Relaxed structures from a DFT study of gaseous PF3; name: phosphorus trifluoride

They can include metastable forms and fragments. An ion may have rearranged or come apart. Learned potentials proposed many of the starting structures.

The neutral form of PF3 (3 F and 1 P atoms, singlet), relaxed in ωB97X-D3(BJ):
4
pbc="F F F"
P -0.488 -0.067 -0.316
F 0.845 -0.772 -0.777
F 0.105 1.376 -0.095
F -0.462 -0.536 1.188

The cation of PF3 (3 F and 1 P atoms, charge +1, doublet), relaxed in ωB97X-D3(BJ):
4
pbc="F F F"
P -0.318 -0.022 -0.221
F 0.801 -0.808 -0.846
F 0.116 1.411 -0.08
F -0.599 -0.581 1.147

The anion of PF3 (3 F and 1 P atoms, charge -1, doublet), relaxed in ωB97X-D3(BJ):
4
pbc="F F F"
P -0.118 -0.448 -0.035
F 0.936 -0.501 -1.472
F 0.295 1.134 0.086
F -1.113 -0.185 1.421
